Relaxed structures: amorphous SiO2/HfO2 with an oxide layer of 50% Ag and 50% Ti

Each slab has the added oxide between SiO2 below and HfO2 above. Learned potentials melted, quenched and relaxed it. DFT then relaxed only its middle, for up to 12 steps.

A slab (Ag4Hf24O106Si24Ti4), relaxed in r2SCAN:
162
Lattice="10.5 0 0 0 10.5 0 0 0 29" pbc="T T F"
O 7.506 3.908 5.326
O 5.923 6.235 5.516
O 10.264 2.8 5.604
Si 8.931 3.667 6.112
Si 6.281 4.722 6.087
O 3.517 6.931 6.145
O 1.143 0.468 6.234
O 2.437 2.69 6.24
O 4.933 3.802 6.159
O 5.306 8.948 6.158
O 9.44 5.187 6.422
Si 5.055 7.336 6.382
O 4.754 1.205 6.452
Si 0.943 2.064 6.519
O 1.452 8.335 6.64
Si 3.985 2.627 6.789
O 1.377 5.684 6.965
Si 2.263 7.018 7.148
Si 4.836 10.209 7.116
Si 1.723 9.815 7.219
O 8.547 2.899 7.495
O 3.308 9.922 7.544
O 6.855 5.044 7.577
Si 10.419 5.594 7.644
O 5.298 7.05 7.969
O 0.447 2.175 8.089
O 3.798 2.827 8.393
O 10.167 6.987 8.42
O 5.816 10.239 8.422
Si 6.586 6.3 8.561
O 7.691 7.498 8.626
O 1.031 9.946 8.64
Si 9.658 3 8.674
O 2.628 7.058 8.728
O 10.247 4.505 8.826
Si 9.07 7.554 9.442
Si 5.456 0.396 9.872
Si 4.212 2.381 9.881
O 9.435 9.051 9.892
O 5.833 2.014 9.955
O 9.277 2.248 10.043
O 3.842 0.766 10.084
Si 0.493 9.496 10.067
O 6.454 5.945 10.171
Si 2.419 7.015 10.336
O 1.276 8.19 10.654
O 1.914 5.503 10.782
O 8.908 6.618 10.757
O 1.096 2.918 10.913
O 3.633 3.447 10.931
O 0.508 0.313 10.992
O 5.977 9.953 11.041
Si 10.439 1.819 11.124
O 3.75 7.393 11.129
Si 2.169 4.021 11.395
Si 7.428 6.453 11.407
O 7.109 7.914 12.119
Ag 3.28 9.227 12.214
Si 6.689 9.469 12.402
O 7.484 5.33 12.539
O 9.759 1.911 12.572
O 7.819 0.101 12.725
Ag 4.509 6.354 12.899
O 2.079 4.042 12.999
Si 8.391 1.51 13.318
O 7.429 2.807 13.254
O 2.338 0.013 13.609
O 5.665 9.485 13.661
Si 7.172 4.331 13.794
O 5.598 4.556 14.145
Si 2.069 3.668 14.581
O 8.797 1.247 14.873
O 3.435 2.863 14.933
Ag 10.257 5.564 14.902
O 2.074 7.947 14.876
O 0.807 2.698 15.032
O 8.175 4.89 15.008
O 4.809 7.347 14.951
Si 5.333 8.876 15.147
Ti 2.214 9.746 15.095
O 1.864 5.137 15.293
Ag 7.513 6.939 15.639
Ti 4.975 3.56 15.664
O 4.079 9.704 15.844
Ti 10.184 1.569 15.928
O 6.733 3.028 15.913
O 6.716 8.996 16.038
O 0.603 10.434 15.968
Hf 3.142 6.797 16.149
O 4.168 4.981 16.501
O 9.68 2.979 17.24
Hf 7.733 4.165 17.182
O 4.606 7.589 17.518
O 2.138 8.34 17.512
O 9.239 0.519 17.621
O 4.906 2.871 17.567
O 6.426 5.544 17.602
O 9.337 5.566 17.66
O 9.251 8.453 17.652
O 2.175 3.195 17.81
O 2.163 5.731 17.843
Hf 7.55 9.717 17.821
O 5.694 0.151 17.905
O 2.267 0.323 17.898
Hf 0.449 9.612 18.019
Hf 0.516 4.429 18.129
Hf 3.913 9.562 18.105
Ti 3.7 4.19 18.242
O 7.453 2.904 18.823
O 7.192 8.207 19.048
Hf 5.74 6.76 19.099
Hf 5.626 1.764 19.191
Hf 9.168 1.813 19.244
Hf 9.12 6.977 19.187
Hf 2.198 1.761 19.316
Hf 2.216 7.15 19.328
O 0.367 2.975 19.541
O 0.458 8.182 19.48
O 4.018 5.603 19.598
O 0.388 0.418 19.653
O 3.966 0.484 19.718
O 7.545 0.458 19.653
O 3.886 2.982 19.711
O 0.395 5.673 19.716
O 3.808 8.328 19.701
O 7.538 5.789 19.798
O 2.196 1.578 21.373
O 5.697 1.582 21.373
O 9.197 1.577 21.375
O 2.195 6.825 21.357
O 5.693 6.829 21.357
O 9.199 6.826 21.361
O 2.196 4.296 21.558
O 5.698 4.301 21.56
O 9.2 4.296 21.556
O 2.195 9.551 21.565
O 5.698 9.554 21.568
O 9.196 9.55 21.564
Hf 0.448 5.413 21.839
Hf 3.946 5.412 21.839
Hf 7.45 5.412 21.837
Hf 0.446 0.165 21.856
Hf 3.946 0.165 21.855
Hf 7.448 0.166 21.858
Hf 2.195 8.071 22.947
Hf 5.696 8.072 22.947
Hf 9.196 8.074 22.948
Hf 2.197 2.828 22.956
Hf 5.698 2.83 22.955
Hf 9.199 2.83 22.955
O 0.45 1.531 23.332
O 3.948 1.53 23.331
O 7.448 1.533 23.332
O 0.45 6.776 23.316
O 3.945 6.775 23.314
O 7.445 6.778 23.31
O 0.447 3.975 23.374
O 3.946 3.973 23.372
O 7.45 3.975 23.37
O 0.444 9.218 23.378
O 3.944 9.216 23.376
O 7.447 9.218 23.38

A slab (Ag4Hf24O106Si24Ti4), relaxed in r2SCAN:
162
Lattice="10.5 0 0 0 10.5 0 0 0 29" pbc="T T F"
O 0.204 5.249 5.46
O 2.096 7.242 5.593
O 9.776 2.42 5.715
O 10 7.893 5.816
O 7.37 8.236 5.798
O 7.091 1.838 5.861
O 4.869 7.239 5.929
O 8.949 10.359 5.924
Si 0.604 6.722 6.081
Si 8.625 1.405 6.347
Si 10.411 3.842 6.297
Si 3.409 7.758 6.438
Si 8.78 8.806 6.397
O 4.255 3.054 6.465
O 3.461 9.398 6.463
Si 5.748 2.313 6.748
Si 6.324 7.329 6.651
O 7.015 5.874 6.84
O 1.421 3.504 6.88
O 9.135 4.276 7.21
O 5.224 0.851 7.269
Si 2.862 2.906 7.387
Si 3.783 0.12 7.494
O 2.651 1.291 7.456
O 6.499 3.457 7.62
Si 7.624 4.631 7.664
O 0.657 6.54 7.698
O 3.221 7.095 7.916
O 8.755 1.414 7.99
O 8.639 8.682 8.046
O 6.136 8.044 8.115
Si 1.826 6.92 8.74
O 3.176 3.6 8.845
Si 7.291 8.768 9.005
O 3.758 9.966 8.955
O 7.843 4.937 9.228
O 7.026 10.352 9.253
Si 8.104 1.047 9.44
O 1.629 8.389 9.435
O 1.821 5.671 9.789
O 7.441 2.407 9.991
Si 2.646 9.548 10.072
Si 2.656 4.337 10.182
O 1.873 0.478 10.415
Si 7.561 3.95 10.449
O 7.514 7.934 10.358
O 9.113 0.526 10.609
O 1.996 3.131 11.009
O 6.177 4.289 11.176
O 3.734 4.948 11.222
O 8.762 4.258 11.488
O 3.17 9.016 11.493
Si 1.797 1.627 11.569
Si 8.008 7.878 11.908
O 9.577 7.76 12.031
Si 9.42 0.974 12.147
O 0.312 1.771 12.13
Si 4.918 4.379 12.148
Ag 0.985 8.645 12.137
O 7.172 9.136 12.578
O 8.312 2.054 12.687
O 7.402 6.597 12.722
O 2.787 1.241 12.805
O 4.655 2.976 12.872
Si 8.689 3.616 12.97
Ag 3.413 7.302 13.03
Ag 0.19 6.202 13.217
O 9.598 10.326 13.24
O 5.155 5.476 13.341
O 5.263 0.586 13.684
Si 4.06 1.706 13.687
O 10.028 4.003 13.759
O 7.426 4.233 13.851
Si 6.71 5.719 13.857
Ti 6.197 9.545 14.005
O 4.999 8.245 14.414
O 3.825 2.022 15.246
Ag 6.621 2.165 15.205
Hf 9.345 10.315 15.23
O 8.94 1.847 15.329
O 10.09 8.372 15.312
O 1.29 6.117 15.44
O 6.626 6.274 15.362
O 7.46 9.677 15.363
Hf 10.103 3.474 15.724
O 1.125 2.274 15.79
Si 10.447 6.911 15.932
O 9.255 5.756 15.989
Ti 4.967 7.324 16.107
Hf 2.709 1.949 16.941
O 3.224 7.576 17.17
O 5.691 8.486 17.175
O 9.193 0.005 17.264
O 3.743 0.078 17.295
O 8.668 3.612 17.304
O 3.229 4.024 17.341
O 5.289 5.983 17.316
O 0.636 4.24 17.397
Hf 7.545 5.462 17.356
O 1.369 0.25 17.496
O 6.27 3.68 17.48
O 0.455 7.256 17.492
O 6.522 0.661 17.576
Hf 2.065 5.676 17.698
O 8.096 7.403 17.73
Hf 7.596 9.318 17.845
Ti 2.496 9.276 17.985
Ti 7.419 2.227 18.079
O 3.864 2.14 18.801
Hf 4.741 4.066 18.829
Hf 10.385 0.342 18.945
Hf 4.945 0.423 18.955
Hf 10.102 3.776 19.032
O 8.842 5.446 19.041
Hf 4.919 7.313 19.005
O 8.917 1.973 19.133
Hf 9.768 7.259 19.127
O 3.558 5.795 19.192
O 3.769 9.133 19.303
O 9.031 9.174 19.327
O 0.928 2.157 19.406
O 1.14 9.145 19.395
O 6.266 2.201 19.516
O 0.913 5.655 19.455
O 6.23 5.695 19.453
O 6.319 9.189 19.459
O 5.105 0.401 21.104
O 10.357 0.402 21.103
O 5.105 3.901 21.106
O 10.356 3.9 21.101
O 5.106 7.4 21.102
O 10.355 7.406 21.102
O 2.385 0.405 21.297
O 7.634 0.398 21.303
O 2.384 3.904 21.299
O 7.632 3.897 21.299
O 2.383 7.406 21.295
O 7.633 7.402 21.301
Hf 6.519 2.148 21.589
Hf 1.27 2.154 21.586
Hf 6.519 5.649 21.588
Hf 1.27 5.655 21.583
Hf 1.267 9.155 21.584
Hf 6.519 9.15 21.589
Hf 3.853 0.402 22.689
Hf 9.107 0.399 22.691
Hf 3.856 3.902 22.691
Hf 9.107 3.899 22.686
Hf 3.853 7.403 22.686
Hf 9.106 7.402 22.689
O 2.708 2.154 23.115
O 5.15 2.15 23.063
O 7.96 2.151 23.116
O 10.401 2.153 23.059
O 7.961 5.649 23.111
O 2.71 5.655 23.11
O 5.152 5.654 23.062
O 10.402 5.654 23.056
O 2.703 9.154 23.113
O 5.144 9.15 23.056
O 7.955 9.151 23.122
O 10.397 9.155 23.058

A slab (Ag4Hf24O106Si24Ti4), relaxed in r2SCAN:
162
Lattice="10.5 0 0 0 10.5 0 0 0 29" pbc="T T F"
O 7.592 0.254 5.485
O 5.003 0.852 5.475
O 8.409 8.034 5.49
O 10.147 10.115 5.711
O 2.281 0.068 5.761
O 4.732 4.597 5.925
O 7.334 5.437 5.862
O 6.743 2.852 6.03
Si 8.635 9.6 6.012
Si 6.46 1.243 6.145
O 3.147 2.494 6.228
O 2.041 4.934 6.198
Si 3.574 0.929 6.273
O 9.927 5.965 6.295
Si 8.407 6.592 6.32
Si 6.264 4.363 6.48
Si 3.355 4.049 6.613
Si 0.918 10.482 6.659
Si 0.693 5.272 7.066
O 0.814 1.424 7.382
O 8.428 9.501 7.622
O 3.861 0.274 7.749
O 6.341 0.931 7.738
O 0.218 3.897 7.731
O 7.872 6.981 7.813
O 5.873 8.886 7.928
O 0.94 9.397 7.863
O 6.105 4.55 8.112
O 3.555 4.084 8.239
O 1.153 6.205 8.294
Si 7.405 8.448 8.317
Si 5.293 10.36 8.39
Si 0.314 2.493 8.472
Si 1.129 7.918 8.736
O 9.287 2.164 8.865
Si 4.897 4.13 9.152
O 2.54 8.26 9.493
O 1.323 2.482 9.727
O 10.403 7.996 9.832
O 5.365 2.772 9.927
O 7.564 8.457 9.917
O 5.194 10.354 9.95
Si 9.043 1.447 10.331
O 9.728 10.487 10.307
Ag 2.908 0.97 10.374
O 4.478 5.056 10.415
O 7.482 1.446 10.68
O 5.409 7.304 10.847
Ag 9.478 5.888 11.04
Si 10.252 9.145 11.047
Si 2.642 8.445 11.13
Si 6.201 2.274 11.24
Si 0.825 3.066 11.216
O 0.706 4.622 11.236
Si 6.832 7.928 11.277
O 9.862 2.326 11.42
Si 4.407 6.219 11.555
O 1.303 9.249 11.552
Si 5.187 10.159 11.564
O 2.939 6.96 11.651
O 3.739 9.481 11.768
O 5.248 1.198 12.03
O 7.725 6.895 12.097
O 6.416 9.291 12.107
O 1.905 2.305 12.175
O 6.676 3.409 12.283
O 9.394 8.84 12.344
Ag 9.551 4.076 13.15
O 4.787 5.914 13.075
O 2.901 4.157 13.7
Ti 8.773 7.604 13.658
Si 2.18 2.74 13.75
O 9.742 6.139 13.785
Si 6.955 3.209 13.915
O 8.329 2.466 14.243
O 5.727 2.272 14.386
O 3.179 1.677 14.467
O 0.77 2.689 14.504
O 6.887 4.579 14.803
Hf 3.849 5.526 14.812
O 7.425 7.773 14.851
O 2.082 6.269 15.17
Si 4.436 2.191 15.346
O 10.037 8.077 15.263
Hf 0.208 6.182 15.691
O 9.319 0.446 15.794
Hf 9.877 2.393 15.9
O 4.219 3.731 15.947
O 9.54 4.449 15.854
Ag 7 0.558 15.995
O 4.803 7.17 15.955
O 4.836 1.111 16.465
Ti 7.704 4.476 16.509
Ti 9.523 9.329 16.524
Hf 6.747 7.243 16.672
O 7.95 2.79 17.188
O 6.141 5.176 17.29
O 8.411 6.183 17.265
O 7.835 8.989 17.326
O 0.356 2.46 17.534
O 0.507 6.129 17.642
O 3.317 5.858 17.742
O 0.264 9.246 17.707
O 3.021 9.605 17.702
Hf 3.933 7.798 17.756
O 3.083 2.393 17.962
Hf 4.34 4.034 18.068
Ti 4.034 0.658 18.221
O 5.779 7.914 18.367
O 5.592 0.013 18.82
O 5.657 2.862 18.905
Hf 9.467 6.07 19.133
Hf 1.407 2.495 19.232
Hf 7.508 2.525 19.258
Hf 1.876 5.922 19.289
Hf 7.165 9.351 19.292
Hf 1.444 9.479 19.345
O 0.527 4.428 19.536
O 8.145 0.625 19.646
O 0.577 0.709 19.581
O 3.079 7.725 19.624
O 3.166 4.248 19.738
O 8.398 4.26 19.681
O 0.489 7.429 19.726
O 8.328 7.675 19.74
O 3.071 0.592 19.784
O 1.887 2.429 21.394
O 7.135 2.433 21.405
O 1.884 5.934 21.398
O 7.131 5.935 21.411
O 1.882 9.425 21.394
O 7.129 9.428 21.407
O 4.415 2.429 21.595
O 9.662 2.431 21.599
O 4.414 5.929 21.592
O 9.66 5.93 21.599
O 4.411 9.426 21.6
O 9.658 9.426 21.603
Hf 3.302 0.677 21.877
Hf 8.55 0.678 21.889
Hf 3.3 4.178 21.877
Hf 8.548 4.179 21.891
Hf 3.297 7.677 21.88
Hf 8.544 7.679 21.893
Hf 0.64 2.427 22.982
Hf 5.885 2.427 22.988
Hf 0.635 5.927 22.985
Hf 5.879 5.928 22.992
Hf 0.638 9.425 22.984
Hf 5.883 9.426 22.992
O 1.933 0.675 23.348
O 4.738 0.679 23.411
O 7.18 0.68 23.36
O 9.993 0.678 23.411
O 1.933 4.174 23.351
O 4.737 4.181 23.408
O 7.179 4.175 23.366
O 9.992 4.181 23.413
O 1.933 7.68 23.358
O 4.736 7.675 23.411
O 7.18 7.683 23.371
O 9.991 7.675 23.415

A slab (Ag4Hf24O106Si24Ti4), relaxed in r2SCAN:
162
Lattice="10.5 0 0 0 10.5 0 0 0 29" pbc="T T F"
O 1.678 7.81 5.353
O 2.26 10.498 5.586
O 1.025 2.388 5.795
O 9.948 6.637 5.818
O 1.518 5.007 5.851
O 4.038 8.484 6.005
O 7.526 5.428 6.124
Si 1.042 6.544 6.134
Si 2.509 8.99 6.111
Si 2.102 1.363 6.461
O 3.497 2.172 6.451
O 5.747 3.474 6.526
O 9.637 4.157 6.544
O 5.216 6.1 6.486
O 5.687 0.768 6.611
Si 0.705 3.779 6.57
Si 9.001 5.64 6.672
Si 6.244 4.941 6.971
Si 4.938 7.596 7.013
Si 4.978 2.168 7.065
O 6.199 8.6 7.285
O 1.365 6.654 7.733
O 2.074 9.091 7.663
Si 6.011 10.142 7.752
O 1.629 1.094 8.009
O 0.963 3.523 8.172
O 8.922 6.267 8.164
O 7.383 0.137 8.42
O 4.189 7.248 8.382
O 9.574 1.588 8.469
O 6.573 4.87 8.578
O 4.911 2.234 8.708
Si 1.471 7.997 8.659
Si 0.591 2.062 8.813
O 4.709 10.22 8.778
O 7.39 2.525 8.9
O 10.448 8.305 9.086
Si 8.236 1.189 9.288
Si 9.244 7.261 9.378
Si 7.108 3.855 9.674
Si 4.542 1.034 9.789
O 7.794 7.886 9.782
Si 3.899 7.06 9.931
O 2.422 7.766 9.999
O 0.743 1.849 10.384
O 3.122 1.312 10.486
O 8.449 4.171 10.533
O 3.705 5.515 10.469
O 5.854 3.847 10.665
O 9.791 6.424 10.658
O 5.251 7.504 10.741
O 8.135 1.189 10.921
O 5.627 0.822 11.004
Si 6.852 7.545 11.066
Si 4.556 4.474 11.32
Si 1.964 2.038 11.48
Si 8.853 5.407 11.485
O 7.429 6.172 11.762
Si 6.862 1.207 12.004
O 3.807 3.141 11.978
O 1.384 3.565 11.951
O 7.1 8.683 12.12
O 1.836 1.144 12.839
O 5.115 4.859 12.842
O 9.701 4.991 12.806
O 6.194 2.416 12.966
O 7.521 0.352 13.202
Si 0.408 3.885 13.209
Si 4.834 3.232 13.307
O 10.098 2.533 13.636
Si 7.154 9.32 13.595
Ag 4.943 6.398 14.239
Ti 0.642 1.175 14.298
O 5.716 9.285 14.264
O 1.271 4.489 14.434
Ag 9.816 6.796 14.418
O 8.242 8.569 14.553
O 4.09 3.205 14.696
O 10.401 10.152 14.912
Ag 2.511 7.653 15.34
O 1.176 1.966 15.808
O 4.582 7.564 15.863
Hf 2.385 3.761 16.001
O 4.502 0.759 16.148
O 0.624 7.203 16.138
Ti 9.09 9.484 16.062
Hf 5.517 9.557 16.246
O 7.594 0.05 16.252
Ag 5.642 2.994 16.31
O 3.796 4.827 17.047
O 1.302 4.693 17.436
O 9.014 8.206 17.419
O 9.697 0.095 17.597
O 6.381 8.017 17.62
O 2.593 2.508 17.662
O 4.165 9.14 17.737
Ti 0.767 6.568 17.793
Hf 4.549 6.704 17.753
O 6.238 5.479 17.892
Ti 7.853 1.132 17.992
O 9.524 5.662 17.955
O 2.229 0.001 18.111
O 6.066 0.251 18.091
Hf 4.021 0.993 18.088
O 6.885 2.706 18.085
Hf 0.76 1.431 18.174
O 9.373 2.474 18.24
O 2.595 6.999 18.181
Hf 7.833 6.689 18.325
Hf 2.635 4.096 19.135
O 0.685 8.103 19.107
O 4.396 2.724 19.274
Hf 5.945 4.035 19.343
Hf 9.83 4.146 19.329
Hf 2.721 8.83 19.277
Hf 9.583 9.282 19.302
Hf 5.958 9.149 19.379
O 0.999 2.871 19.569
O 7.96 0.228 19.657
O 4.308 5.242 19.723
O 4.534 7.77 19.677
O 0.489 0.203 19.826
O 7.874 5.059 19.799
O 0.924 5.382 19.8
O 7.85 8.039 19.771
O 4.263 10.421 19.872
O 2.585 4.135 21.441
O 6.088 4.136 21.442
O 9.588 4.137 21.444
O 2.587 9.386 21.43
O 6.084 9.388 21.431
O 9.587 9.391 21.429
O 2.586 1.412 21.625
O 6.086 1.412 21.628
O 9.586 1.417 21.626
O 2.587 6.66 21.636
O 6.088 6.66 21.634
O 9.587 6.662 21.624
Hf 0.836 0.297 21.912
Hf 4.335 0.296 21.91
Hf 7.836 0.299 21.911
Hf 0.836 5.545 21.925
Hf 4.337 5.546 21.926
Hf 7.837 5.545 21.926
Hf 2.587 2.878 23.02
Hf 6.087 2.878 23.023
Hf 9.587 2.878 23.024
Hf 2.587 8.134 23.017
Hf 6.088 8.135 23.017
Hf 9.587 8.133 23.011
O 0.836 1.729 23.443
O 4.335 1.729 23.441
O 7.836 1.729 23.445
O 0.838 4.171 23.397
O 4.335 4.171 23.395
O 7.835 4.171 23.399
O 0.832 6.984 23.447
O 4.337 6.984 23.449
O 7.84 6.985 23.446
O 0.835 9.424 23.383
O 4.335 9.425 23.384
O 7.833 9.424 23.38

A slab (Ag4Hf24O106Si24Ti4), relaxed in r2SCAN:
162
Lattice="10.5 0 0 0 10.5 0 0 0 29" pbc="T T F"
O 0.426 2.668 5.291
O 3.056 2.138 5.414
O 5.72 2.302 5.356
O 8.345 2.953 5.444
O 6.562 4.777 5.922
Si 6.883 3.196 6.052
Si 4.426 1.811 6.204
Si 1.737 2.535 6.247
Si 9.728 3.36 6.152
O 4.343 6.039 6.246
O 10.031 4.957 6.277
O 3.531 8.483 6.325
O 1.696 6.511 6.425
O 4.562 0.267 6.581
Si 3.181 6.99 6.826
O 1.871 3.975 7.016
Si 5.746 5.693 6.971
Si 0.891 5.282 7.117
O 1.403 1.349 7.323
Si 4.098 9.515 7.447
O 6.633 6.939 7.459
O 4.299 2.592 7.628
O 6.863 2.815 7.646
O 9.836 2.84 7.706
O 9.449 0.381 8.181
Si 0.095 1.511 8.279
O 5.412 4.876 8.332
O 5.341 8.984 8.337
Si 5.512 3.273 8.446
O 3.284 7.019 8.461
O 7.892 8.933 8.508
O 2.936 9.624 8.599
O 0.522 5.616 8.655
Si 6.588 8.017 8.663
Si 8.481 10.225 9.312
Si 2.775 8.218 9.477
O 0.649 1.657 9.79
O 7.431 0.869 9.862
O 5.497 2.642 9.886
Ag 8.492 4.635 9.999
O 1.362 7.648 10.045
O 6.54 7.316 10.114
Si 0.923 6.054 10.179
O 9.279 9.777 10.621
O 2.247 5.249 10.749
O 3.721 8.574 10.729
Si 6.241 1.492 10.769
O 10.13 5.675 11.029
O 5.25 0.283 11.105
O 2.652 0.443 11.21
Si 1.355 1.402 11.238
O 6.644 5.117 11.535
Si 3.909 9.982 11.523
Si 6.665 6.792 11.664
O 1.835 2.847 11.786
O 6.556 2.477 12.044
O 4.253 3.937 11.956
Si 2.659 4.237 11.951
O 0.27 0.737 12.217
Si 9.57 10.108 12.194
O 8.025 7.348 12.304
Si 5.829 3.934 12.36
Ag 9.86 4.047 12.513
O 5.311 7.167 12.459
O 10.044 8.751 12.877
O 8.311 0.314 12.95
O 4.09 9.513 13.052
O 2.246 4.828 13.399
O 0.354 6.645 13.501
Si 9.276 7.277 13.475
Si 4.412 7.988 13.553
O 2.939 7.318 13.759
O 5.971 4.18 13.943
O 8.664 5.758 14.076
Si 1.769 6.229 14.098
O 9.113 2.817 14.204
Ti 8.325 1.145 14.609
O 5.274 8.024 14.889
O 8.887 8.079 14.884
Hf 8.122 4.282 15.181
Ag 0.952 8.939 15.194
O 9.672 0.321 15.491
O 6.975 2.448 15.639
O 1.572 6.087 15.705
O 7.225 10.43 15.694
Hf 4.926 3.831 15.753
O 4.183 5.658 16.061
O 3.04 3.493 16.207
Ti 8.584 9.164 16.242
O 6.585 5.121 16.346
O 4.594 0.591 16.485
Ag 0.988 1.231 16.525
Hf 5.622 7.072 16.562
O 8.948 4.446 17.031
Ti 2.496 5.133 16.991
O 7.346 7.951 17.144
Hf 6.417 1.1 17.175
O 1.823 9.549 17.311
O 9.824 8.717 17.46
O 5.354 3.168 17.614
O 4.536 8.367 17.691
O 1.05 4.022 17.831
Hf 3.63 10.238 17.943
Hf 7.056 4.532 18.335
O 7.737 10.285 18.347
O 7.703 2.397 18.406
Ti 10.04 5.117 18.434
O 3.126 6.042 18.467
O 5.8 6.166 18.563
O 0.538 6.614 18.555
O 2.695 1.454 18.669
Hf 0.832 8.531 18.826
O 5.239 0.772 18.989
O 8.389 6.006 19.007
O 10.341 1.139 19.086
Hf 7.944 8.056 19.117
Hf 1.157 2.651 19.335
Hf 4.474 2.569 19.397
Hf 4.371 7.316 19.419
Hf 8.492 1.106 19.601
O 2.817 8.853 19.714
O 9.932 3.852 19.821
O 2.835 3.653 19.938
O 6.085 3.767 19.942
O 6.201 8.546 19.892
O 9.642 9.002 19.906
O 1.016 2.4 21.507
O 4.519 2.4 21.503
O 8.026 2.398 21.507
O 8.021 7.647 21.499
O 1.016 7.651 21.496
O 4.517 7.652 21.497
O 1.014 4.925 21.698
O 4.516 4.924 21.7
O 8.019 4.924 21.699
O 1.016 10.178 21.69
O 4.52 10.178 21.693
O 8.019 10.175 21.688
Hf 2.764 3.811 21.989
Hf 6.267 3.812 21.99
Hf 9.766 3.807 21.994
Hf 2.766 9.064 21.977
Hf 6.268 9.061 21.98
Hf 9.767 9.058 21.976
Hf 1.016 1.143 23.086
Hf 4.519 1.147 23.085
Hf 8.02 1.14 23.086
Hf 1.015 6.399 23.082
Hf 4.514 6.4 23.083
Hf 8.017 6.397 23.085
O 2.763 7.691 23.449
O 2.768 2.438 23.46
O 6.266 2.438 23.46
O 9.768 2.435 23.468
O 9.764 5.248 23.516
O 2.764 5.25 23.513
O 6.266 5.252 23.512
O 6.263 7.692 23.455
O 9.767 7.69 23.455
O 2.767 10.497 23.505
O 6.271 10.496 23.509
O 9.765 10.491 23.506

A slab (Ag4Hf24O106Si24Ti4), relaxed in r2SCAN:
162
Lattice="10.5 0 0 0 10.5 0 0 0 29" pbc="T T F"
O 8.34 2.939 5.258
O 9.342 5.638 5.497
O 2.795 9.296 5.688
O 4.373 0.968 5.846
O 0.24 7.899 5.822
O 0.444 3.66 5.856
Si 9.357 4.074 5.944
O 2.63 5.498 5.963
O 7.881 7.636 6.219
O 5.598 9.187 6.268
O 5.832 3.13 6.386
Si 9.432 7.019 6.365
Si 4.148 9.952 6.394
O 2.979 3.093 6.463
Si 1.805 4.212 6.588
O 5.072 6.774 6.556
Si 1.552 8.604 6.561
Si 4.413 2.364 6.694
Si 7.42 2.819 6.666
Si 6.339 7.835 6.833
Si 3.541 6.37 7.011
O 8.438 3.956 7.342
O 2.469 7.542 7.426
O 0.802 9.751 7.425
O 7.462 1.465 7.6
O 9.897 6.681 7.905
O 1.189 4.68 8.045
O 3.784 10.035 7.986
O 4.423 2.023 8.283
O 3.766 5.393 8.286
O 6.7 7.83 8.41
Si 0.62 0.262 8.664
O 9.77 1.144 8.65
O 1.883 1.278 8.664
Si 3.447 0.871 8.848
Si 0.252 5.694 8.906
Si 8.202 1.289 9.054
O 5.63 4.098 9.558
O 10.486 9.608 9.744
O 7.932 2.697 9.802
Si 4.582 5.328 9.768
O 7.789 5.455 9.833
Si 7.081 6.963 9.752
O 7.854 10.448 9.851
O 5.535 6.61 10.199
Si 7.085 4.006 10.31
O 3.81 0.681 10.385
O 0.24 5.746 10.419
O 8.234 7.938 10.378
Si 8.993 9.402 10.46
O 3.538 5.106 10.963
Ag 5.618 1.587 11.488
Ag 2.973 1.93 11.94
O 6.829 3.707 11.857
O 9.22 9.806 11.981
Si 0.224 6.116 12.09
O 0.212 7.701 12.102
Si 3.185 5.2 12.607
O 1.568 5.461 12.591
O 9.394 5.425 12.655
Si 10.372 9.085 12.911
O 1.229 9.938 12.937
Ag 7.824 2.441 13.29
O 3.352 3.766 13.325
O 3.979 6.341 13.389
Ag 5.967 4.832 13.597
O 1.7 1.797 13.784
O 7.82 6.969 14.125
Si 1.848 0.242 14.231
Si 8.926 5.777 14.222
O 9.738 8.925 14.331
O 3.4 10.275 14.315
O 8.94 1.501 14.787
O 10.302 6.278 14.896
Ti 2.106 3.278 14.971
O 8.343 4.466 14.957
O 5.113 8.592 15.339
O 0.369 3.493 15.516
Hf 4.01 6.706 15.539
O 5.335 0.92 15.592
O 5.891 5.875 15.641
Ti 7.002 7.743 15.613
Si 4.387 10.086 15.608
O 1.046 10.398 15.597
O 2.565 5.163 15.684
O 2.128 7.717 15.789
Hf 9.404 10.251 15.787
O 7.612 9.348 15.93
O 2.746 2.272 16.179
Ti 9.306 2.79 16.154
Ti 1.083 6.243 16.171
O 7.047 2.786 16.494
Si 5.842 1.755 16.934
Hf 7.259 4.855 16.924
O 8.012 6.859 16.929
O 3.472 10.046 16.953
O 9.539 1.329 17.267
O 4.273 6.959 17.419
Hf 1.705 9.073 17.409
O 10.033 9.249 17.454
O 9.131 4.151 17.573
O 4.721 2.707 17.687
O 0.584 6.883 17.763
O 6.139 0.545 17.938
Hf 2.681 1.867 18.223
O 1.233 3.128 18.379
O 1.424 0.29 18.565
O 6.424 4.779 18.596
Hf 8.509 7.794 18.801
O 6.608 7.643 19.033
O 2.474 8.124 19.005
Hf 9.915 0.316 19.105
O 8.085 9.887 19.248
Hf 4.662 7.393 19.28
Hf 10.271 4.017 19.35
Hf 5.178 3.636 19.62
O 9.297 6.104 19.753
Hf 6.28 0.163 19.866
O 3.617 2.275 19.93
Hf 0.971 7.14 19.947
O 10.128 8.821 19.946
O 9.579 2.14 19.962
O 1.187 5.262 19.967
O 4.257 5.564 20.045
O 4.716 9.294 20.041
O 6.291 2.115 20.118
O 2.479 0.378 21.647
O 7.73 0.377 21.637
O 2.479 3.877 21.646
O 7.73 3.876 21.637
O 2.48 7.375 21.648
O 7.731 7.376 21.636
O 5.005 0.372 21.842
O 10.256 0.372 21.838
O 5.005 3.872 21.842
O 10.257 3.873 21.837
O 5.005 7.371 21.84
O 10.258 7.373 21.835
Hf 3.892 2.122 22.134
Hf 9.144 2.122 22.122
Hf 3.892 5.622 22.133
Hf 9.144 5.623 22.121
Hf 3.893 9.122 22.132
Hf 9.144 9.122 22.121
Hf 1.227 0.371 23.23
Hf 6.481 0.371 23.224
Hf 1.226 3.872 23.229
Hf 6.481 3.871 23.224
Hf 1.226 7.372 23.229
Hf 6.48 7.371 23.223
O 0.08 2.122 23.65
O 2.521 2.125 23.606
O 7.774 2.124 23.594
O 2.521 5.622 23.605
O 7.773 5.624 23.592
O 2.521 9.124 23.603
O 7.773 9.123 23.591
O 5.334 2.121 23.655
O 0.08 5.623 23.651
O 5.333 5.622 23.654
O 0.079 9.121 23.651
O 5.333 9.121 23.654
